Relaxed structures: R-3m KErS2(0001) on P63/mmc MoTe2(0001)

6 cells of KErS2(0001) on 8 of MoTe2(0001), with [1-100] along [11-20]; the film is strained by +2.9% and +2.9% in the plane and −2.1% along its normal. The learned potential PET-MAD placed the film on the substrate, for up to three pairs of terminations. DFT then relaxed up to 6 Å on each side of the interface, with the rest of the substrate held and the rest of the film rigid, and the same atoms of each slab alone.

The interface (18 Er, 18 K, 32 Mo, 36 S and 64 Te atoms), relaxed in r2SCAN+rVV10:
168
Lattice="7.0916 0 0 0 12.2831 0 0 0 64" pbc="T T F"
Te 1.768 1.024 7.593
Te 5.314 1.024 7.593
Te 3.541 4.094 7.593
Te 7.087 4.094 7.593
Te 1.768 7.165 7.593
Te 5.314 7.165 7.593
Te 3.541 10.236 7.593
Te 7.087 10.236 7.593
Mo 3.539 2.048 9.383
Mo 7.085 2.048 9.383
Mo 1.766 5.119 9.383
Mo 5.312 5.119 9.383
Mo 3.539 8.19 9.383
Mo 7.085 8.19 9.383
Mo 1.766 11.26 9.383
Mo 5.312 11.26 9.383
Te 1.767 1.024 11.177
Te 5.313 1.024 11.177
Te 3.54 4.094 11.177
Te 7.086 4.094 11.177
Te 1.767 7.165 11.177
Te 5.313 7.165 11.177
Te 3.54 10.236 11.177
Te 7.086 10.236 11.177
Te 0 2.047 14.654
Te 3.546 2.047 14.654
Te 1.773 5.118 14.654
Te 5.319 5.118 14.654
Te 0 8.189 14.654
Te 3.546 8.189 14.654
Te 1.773 11.259 14.654
Te 5.319 11.259 14.654
Mo 1.773 1.024 16.45
Mo 5.319 1.024 16.45
Mo 0 4.094 16.45
Mo 3.546 4.094 16.45
Mo 1.773 7.165 16.45
Mo 5.319 7.165 16.45
Mo 0 10.236 16.45
Mo 3.546 10.236 16.45
Te 0 2.047 18.245
Te 3.546 2.047 18.245
Te 1.773 5.118 18.245
Te 5.319 5.118 18.245
Te 0 8.189 18.245
Te 3.546 8.189 18.245
Te 1.773 11.259 18.245
Te 5.319 11.259 18.245
Te 1.773 1.024 21.774
Te 5.319 1.024 21.774
Te 0 4.094 21.774
Te 3.546 4.094 21.774
Te 1.773 7.165 21.774
Te 5.319 7.165 21.774
Te 0 10.236 21.774
Te 3.546 10.236 21.774
Mo 0 2.047 23.569
Mo 3.546 2.047 23.569
Mo 1.773 5.118 23.569
Mo 5.319 5.118 23.569
Mo 0 8.189 23.569
Mo 3.546 8.189 23.569
Mo 1.773 11.259 23.569
Mo 5.319 11.259 23.569
Te 1.773 1.024 25.365
Te 5.319 1.024 25.365
Te 0 4.094 25.365
Te 3.546 4.094 25.365
Te 1.773 7.165 25.365
Te 5.319 7.165 25.365
Te 0 10.236 25.365
Te 3.546 10.236 25.365
Te 3.559 2.031 28.827
Te 7.087 2.03 28.839
Te 5.326 5.119 28.83
Te 5.327 11.233 28.843
Te 1.79 5.107 28.85
Te 0.005 8.174 28.864
Te 3.561 8.176 28.852
Te 1.786 11.239 28.862
Mo 1.789 1.03 30.627
Mo 5.309 0.99 30.636
Mo 3.583 4.067 30.631
Mo 7.079 4.089 30.624
Mo 1.794 7.163 30.646
Mo 5.318 7.141 30.658
Mo 3.576 10.213 30.654
Mo 7.086 10.226 30.653
Te 3.557 2.034 32.435
Te 7.08 2.038 32.392
Te 1.792 5.081 32.386
Te 5.331 5.097 32.45
Te 0.01 8.169 32.437
Te 1.79 11.268 32.406
Te 3.555 8.173 32.46
Te 5.328 11.248 32.461
K 1.285 1.849 35.631
K 1.161 10.017 35.639
K 1.149 6.003 35.659
S 5.965 1.861 37.486
S 2.385 3.922 37.477
S 5.939 5.963 37.525
S 2.378 8.007 37.499
S 5.944 10.044 37.518
S 2.388 12.082 37.482
Er 3.614 1.862 38.861
Er 0.008 3.905 38.91
Er 3.598 5.956 38.879
Er 0.001 8.005 38.936
Er 3.601 10.05 38.879
Er 0.009 12.1 38.911
S 1.233 1.862 40.322
S 4.745 3.902 40.327
S 1.224 5.952 40.338
S 4.739 8.004 40.343
S 1.225 10.055 40.339
S 4.747 12.104 40.327
K 5.939 1.862 42.452
K 2.394 3.909 42.452
K 5.939 5.956 42.452
K 2.394 8.003 42.452
K 5.939 10.05 42.452
K 2.394 12.098 42.452
S 3.575 1.862 44.588
S 0.029 3.909 44.588
S 3.575 5.956 44.588
S 0.029 8.004 44.588
S 3.575 10.051 44.588
S 0.029 12.098 44.588
Er 1.212 1.862 46.009
Er 4.758 3.909 46.009
Er 1.212 5.956 46.009
Er 4.758 8.004 46.009
Er 1.212 10.051 46.009
Er 4.758 12.098 46.009
S 5.939 1.861 47.43
S 2.393 3.908 47.43
S 5.939 5.955 47.43
S 2.393 8.003 47.43
S 5.939 10.05 47.43
S 2.393 12.097 47.43
K 3.576 1.862 49.566
K 0.03 3.909 49.566
K 3.576 5.956 49.566
K 0.03 8.003 49.566
K 3.576 10.05 49.566
K 0.03 12.098 49.566
S 1.19 1.862 51.683
S 4.777 3.909 51.681
S 1.19 5.957 51.683
S 4.777 8.004 51.681
S 1.19 10.051 51.683
S 4.777 12.098 51.681
Er 2.417 3.906 53.114
Er 2.417 8 53.114
Er 2.417 12.095 53.114
Er 5.915 1.857 53.175
Er 5.915 5.952 53.175
Er 5.915 10.046 53.175
S 3.563 1.862 54.578
S 0.046 3.908 54.621
S 3.563 5.956 54.578
S 0.046 8.002 54.621
S 3.563 10.05 54.578
S 0.046 12.096 54.621
K 1.241 1.858 56.438
K 1.241 5.952 56.438
K 1.241 10.047 56.438

The strained slab of R-3m KErS2(0001) alone (18 Er, 18 K and 36 S atoms), relaxed in r2SCAN+rVV10:
72
Lattice="7.0916 0 0 0 12.2831 0 0 0 34.56" pbc="T T F"
K 1.188 1.859 6.928
K 1.189 5.953 6.928
K 1.188 10.048 6.928
S 2.386 3.906 8.715
S 2.386 8.001 8.715
S 2.386 12.095 8.715
S 5.952 1.859 8.753
S 5.952 5.953 8.753
S 5.952 10.048 8.753
Er 3.609 1.859 10.133
Er 3.61 5.953 10.133
Er 3.609 10.047 10.133
Er 0.007 3.906 10.183
Er 0.007 8 10.183
Er 0.006 12.095 10.183
S 1.235 1.859 11.583
S 4.742 3.906 11.581
S 1.235 5.953 11.583
S 4.742 8 11.581
S 1.235 10.048 11.583
S 4.742 12.095 11.582
K 5.943 1.859 13.722
K 2.397 3.906 13.722
K 5.943 5.954 13.722
K 2.397 8.001 13.722
K 5.943 10.048 13.722
K 2.397 12.095 13.722
S 3.579 1.86 15.858
S 0.033 3.907 15.858
S 3.579 5.954 15.858
S 0.033 8.001 15.858
S 3.579 10.049 15.858
S 0.033 12.096 15.858
Er 1.216 1.86 17.279
Er 4.762 3.907 17.279
Er 1.216 5.954 17.279
Er 4.762 8.001 17.279
Er 1.216 10.048 17.279
Er 4.762 12.096 17.279
S 5.943 1.859 18.7
S 2.397 3.906 18.7
S 5.943 5.953 18.7
S 2.397 8 18.7
S 5.943 10.048 18.7
S 2.397 12.095 18.7
K 3.579 1.859 20.836
K 0.034 3.906 20.836
K 3.579 5.954 20.836
K 0.034 8.001 20.836
K 3.579 10.048 20.836
K 0.034 12.095 20.836
S 1.194 1.86 22.953
S 4.78 3.907 22.951
S 1.194 5.954 22.953
S 4.78 8.002 22.951
S 1.194 10.049 22.953
S 4.78 12.096 22.951
Er 5.919 1.855 24.445
Er 2.421 3.904 24.384
Er 5.919 5.949 24.445
Er 2.421 7.998 24.384
Er 5.919 10.044 24.445
Er 2.421 12.092 24.384
S 3.567 1.859 25.848
S 3.567 5.954 25.848
S 3.567 10.048 25.848
S 0.05 3.905 25.891
S 0.05 8 25.891
S 0.05 12.094 25.891
K 1.245 1.856 27.708
K 1.245 5.95 27.708
K 1.245 10.044 27.708
